Relaxed crystal structures

CrSi (P213), relaxed in PBEsol:
{"group": "P2_13", "cell": {"a": 4.548}, "sites": [["Cr", "4a", 0.1121, 0.1121, 0.1121], ["Si", "4a", 0.4022, 0.4022, 0.4022]]}
